Relaxed point defects in Cd3SiO5 (P4/nmm)

Each is one defect in a periodic cell, named by the atoms that it adds and removes. Nearby atoms may have rearranged, and its site needn't be the most stable one. Unless it was free, the lattice is the bulk crystal's, which may come from another functional.

One O vacancy (Cd24O39Si8), relaxed in r2SCAN:
71
Lattice="0 0 9.9929 -6.8272 -6.8272 -4.9964 6.8272 -6.8272 4.9964" pbc="T T T"
O -1.664 -10.662 -0.984
O -3.82 -8.581 -0.985
O -1.659 -6.421 -0.985
O -1.659 -3.82 -0.985
Cd -5.12 -5.12 -0.31
Cd -1.692 -8.549 -0.173
Cd -1.692 -1.692 -0.173
Si -1.68 -11.948 0.019
Si -5.12 -8.529 0.002
Si -1.712 -5.12 0.002
O -5.12 -7.189 0.925
O -3.051 -5.12 0.925
O -0.436 -5.12 1.026
O -0.397 -11.948 1.05
O -1.709 -8.532 1.972
O -1.709 -1.709 1.972
Cd -0.09 -10.151 2.492
Cd -6.786 -6.786 2.463
Cd -3.454 -6.786 2.463
Cd -0.007 -6.804 2.519
Cd 3.421 -6.804 2.519
Cd -3.454 -3.454 2.463
Cd -0.007 -3.437 2.519
Cd 3.421 -3.437 2.519
Cd -0.09 -0.09 2.492
O 1.707 -5.12 3.049
O -5.12 -5.12 3.062
O -1.754 -10.647 4.011
O -3.835 -8.491 4.012
O 0.407 -8.487 4.011
O 3.007 -8.487 4.011
O -1.75 -6.406 4.012
O 5.164 -6.406 4.012
O -1.75 -3.835 4.012
O 0.407 -1.754 4.011
Cd -1.721 -8.519 4.823
Cd -1.721 -1.721 4.823
Si -1.702 -11.948 4.998
Si -5.12 -8.508 5.016
Si 1.707 -8.539 4.998
Si -1.733 -5.12 5.016
Cd -5.12 -5.12 5.178
Cd 1.707 -5.12 5.199
O -0.362 -11.948 5.922
O 1.707 -9.879 5.922
O 1.707 -7.263 6.023
O -5.12 -7.225 6.047
O -3.016 -5.12 6.047
O -0.426 -5.12 5.995
O 3.84 -5.12 5.995
O 1.707 -2.977 6.023
O -1.705 -8.536 6.968
O -1.705 -1.705 6.968
Cd 0.041 -10.282 7.459
Cd -3.324 -6.917 7.488
Cd 0.023 -6.834 7.515
Cd 3.39 -6.834 7.515
Cd 0.023 -3.406 7.515
Cd 3.39 -3.406 7.515
Cd -3.324 -3.324 7.488
O 1.707 -5.12 8.045
O 0.421 -8.577 9.009
O 2.992 -8.577 9.009
O 5.073 -6.421 9.007
O 0.421 -1.664 9.009
Si 1.707 -8.56 10.012
Cd 1.707 -5.12 10.196
O 1.707 -9.843 11.043
O 1.707 -7.253 10.991
O 3.85 -5.12 11.019
O 1.707 -2.988 10.991
